Relaxed structures from a DFT study of these cases:
- off-center H on Si's site in MoSi2 (I4/mmm)
- interstitial H in MoSi2 (I4/mmm)
- off-center H on Mo's site in MoSi2 (I4/mmm)

They can include metastable forms and reference structures, such as a clean host or a free molecule. Learned potentials proposed many of the starting structures, and made any amorphous part.

A periodic cell (HMo75Si149), relaxed in r2SCAN:
225
Lattice="-16.0086 0 0 0 16.0086 0 -8.0043 8.0043 -11.7282" pbc="T T T"
Mo -23.968 8.049 -11.693
Mo -11.251 8.049 -11.693
Mo -23.968 20.766 -11.693
Mo -11.251 20.766 -11.693
Si -9.605 22.412 -10.575
Si -22.431 9.586 -10.44
Si -19.215 9.601 -10.441
Si -16.003 9.601 -10.441
Si -12.788 9.586 -10.44
Si -9.605 9.592 -10.438
Si -22.416 12.802 -10.441
Si -19.212 12.806 -10.441
Si -16.007 12.806 -10.441
Si -12.803 12.802 -10.441
Si -9.605 12.803 -10.439
Si -22.416 16.014 -10.441
Si -19.212 16.01 -10.441
Si -16.007 16.01 -10.441
Si -12.803 16.014 -10.441
Si -9.605 16.012 -10.439
Si -22.431 19.229 -10.44
Si -19.215 19.214 -10.441
Si -16.003 19.214 -10.441
Si -12.788 19.229 -10.44
Si -9.605 19.223 -10.438
Si -22.425 22.412 -10.438
Si -19.214 22.412 -10.439
Si -16.005 22.412 -10.439
Si -12.794 22.412 -10.438
Si -20.816 8.003 -9.108
Si -17.609 8.003 -9.108
Si -14.403 8.003 -9.108
Si -11.192 7.991 -9.117
Si -8.018 7.991 -9.117
Si -20.815 11.202 -9.11
Si -17.609 11.203 -9.109
Si -14.404 11.202 -9.11
Si -11.205 11.201 -9.108
Si -8.006 11.201 -9.108
Si -20.814 14.408 -9.109
Si -17.609 14.408 -9.111
Si -14.405 14.408 -9.109
Si -11.205 14.408 -9.108
Si -8.005 14.408 -9.108
Si -20.815 17.613 -9.11
Si -17.609 17.613 -9.109
Si -14.404 17.613 -9.11
Si -11.205 17.614 -9.108
Si -8.006 17.614 -9.108
Si -20.816 20.813 -9.108
Si -17.609 20.812 -9.108
Si -14.403 20.813 -9.108
Si -11.192 20.825 -9.117
Si -8.018 20.825 -9.117
Mo -19.209 6.403 -7.817
Mo -16.01 6.403 -7.817
Mo -12.811 6.403 -7.807
Mo -9.605 6.403 -7.825
Mo -6.399 6.403 -7.807
Mo -19.21 9.605 -7.819
Mo -16.009 9.605 -7.819
Mo -12.81 9.609 -7.814
Mo -9.605 9.609 -7.807
Mo -6.4 9.609 -7.814
Mo -19.212 12.805 -7.825
Mo -16.007 12.805 -7.825
Mo -12.807 12.808 -7.819
Mo -9.605 12.808 -7.817
Mo -6.404 12.808 -7.819
Mo -19.212 16.01 -7.825
Mo -16.007 16.01 -7.825
Mo -12.807 16.008 -7.819
Mo -9.605 16.007 -7.817
Mo -6.404 16.008 -7.819
Mo -19.21 19.21 -7.819
Mo -16.009 19.21 -7.819
Mo -12.81 19.207 -7.814
Mo -9.605 19.206 -7.807
Mo -6.4 19.207 -7.814
Si -17.609 4.802 -6.529
Si -14.406 4.803 -6.529
Si -11.207 4.802 -6.534
Si -8.004 4.802 -6.534
Si -4.804 4.803 -6.529
Si -17.609 8.005 -6.529
Si -14.406 8.004 -6.529
Si -11.207 8.005 -6.534
Si -8.004 8.005 -6.534
Si -4.804 8.004 -6.529
Si -17.609 11.209 -6.531
Si -14.407 11.206 -6.53
Si -11.206 11.204 -6.529
Si -8.004 11.204 -6.529
Si -4.803 11.206 -6.53
Si -17.609 14.408 -6.548
Si -14.41 14.408 -6.531
Si -11.207 14.408 -6.529
Si -8.003 14.408 -6.529
Si -4.8 14.408 -6.531
Si -17.609 17.607 -6.531
Si -14.407 17.61 -6.53
Si -11.206 17.611 -6.529
Si -8.004 17.611 -6.529
Si -4.803 17.61 -6.53
Si -19.21 6.403 -5.196
Si -16.009 6.403 -5.196
Si -12.809 6.403 -5.197
Si -9.605 6.403 -5.202
Si -6.401 6.403 -5.197
Si -19.21 9.608 -5.195
Si -16.009 9.608 -5.195
Si -12.809 9.608 -5.196
Si -9.605 9.607 -5.197
Si -6.401 9.608 -5.196
Si -19.21 12.807 -5.196
Si -16.009 12.807 -5.196
Si -12.81 12.807 -5.195
Si -9.605 12.808 -5.196
Si -6.401 12.807 -5.195
Si -19.21 16.008 -5.196
Si -16.009 16.008 -5.196
Si -12.81 16.008 -5.195
Si -9.605 16.008 -5.196
Si -6.401 16.008 -5.195
Si -19.21 19.207 -5.195
Si -16.009 19.207 -5.195
Si -12.809 19.208 -5.196
Si -9.605 19.208 -5.197
Si -6.401 19.208 -5.196
Mo -17.609 4.801 -3.909
Mo -14.409 4.801 -3.908
Mo -11.206 4.803 -3.907
Mo -8.004 4.803 -3.907
Mo -4.801 4.801 -3.908
Mo -17.609 8.005 -3.909
Mo -14.409 8.005 -3.908
Mo -11.206 8.004 -3.907
Mo -8.004 8.004 -3.907
Mo -4.801 8.005 -3.908
Mo -17.609 11.208 -3.915
Mo -14.41 11.209 -3.908
Mo -11.207 11.207 -3.908
Mo -8.003 11.207 -3.908
Mo -4.8 11.209 -3.908
Mo -17.609 14.408 -3.936
Mo -14.41 14.408 -3.915
Mo -11.207 14.408 -3.909
Mo -8.003 14.408 -3.909
Mo -4.801 14.408 -3.915
Mo -17.609 17.607 -3.915
Mo -14.41 17.607 -3.908
Mo -11.207 17.608 -3.908
Mo -8.003 17.608 -3.908
Mo -4.8 17.607 -3.908
Si -16.019 3.187 -2.614
Si -12.809 3.199 -2.62
Si -9.605 3.199 -2.62
Si -6.401 3.199 -2.62
Si -3.192 3.187 -2.614
Si -16.011 6.403 -2.619
Si -12.809 6.403 -2.62
Si -9.605 6.403 -2.621
Si -6.401 6.403 -2.62
Si -3.2 6.403 -2.619
Si -16.019 9.619 -2.614
Si -12.809 9.608 -2.62
Si -9.605 9.608 -2.62
Si -6.401 9.608 -2.62
Si -3.192 9.619 -2.614
Si -16.04 12.838 -2.593
Si -12.821 12.817 -2.614
Si -9.605 12.809 -2.619
Si -6.389 12.817 -2.614
Si -3.171 12.838 -2.593
Si -16.04 15.978 -2.593
Si -12.821 15.999 -2.614
Si -9.605 16.007 -2.619
Si -6.389 15.999 -2.614
Si -3.171 15.978 -2.593
H -1.601 14.408 -2.182
Si -1.601 1.528 -1.279
Si -14.408 1.601 -1.289
Si -11.21 1.595 -1.289
Si -8 1.595 -1.289
Si -4.802 1.601 -1.289
Si -14.413 4.798 -1.289
Si -11.208 4.8 -1.289
Si -8.002 4.8 -1.289
Si -4.797 4.798 -1.289
Si -1.601 4.795 -1.287
Si -14.413 8.009 -1.289
Si -11.208 8.007 -1.289
Si -8.002 8.007 -1.289
Si -4.797 8.009 -1.289
Si -1.601 8.012 -1.287
Si -14.408 11.206 -1.289
Si -11.21 11.212 -1.289
Si -8 11.212 -1.289
Si -4.802 11.206 -1.289
Si -1.601 11.279 -1.279
Si -14.48 14.408 -1.279
Si -11.213 14.408 -1.287
Si -7.997 14.408 -1.287
Si -4.73 14.408 -1.279
Mo -9.605 0 0
Mo -12.806 3.203 0
Mo -9.605 3.2 -0.001
Mo -6.404 3.203 0
Mo -3.198 3.21 -0.001
Mo -0.004 3.21 -0.001
Mo -12.808 6.403 -0.001
Mo -9.605 6.403 -0.001
Mo -6.402 6.403 -0.001
Mo -3.201 6.403 0
Mo 0 6.403 0
Mo -12.806 9.604 0
Mo -9.605 9.606 -0.001
Mo -6.404 9.604 0
Mo -3.198 9.596 -0.001
Mo -0.004 9.596 -0.001
Mo -12.798 12.811 -0.001
Mo -9.605 12.807 0
Mo -6.412 12.811 -0.001
Mo -12.798 16.005 -0.001
Mo -6.412 16.005 -0.001
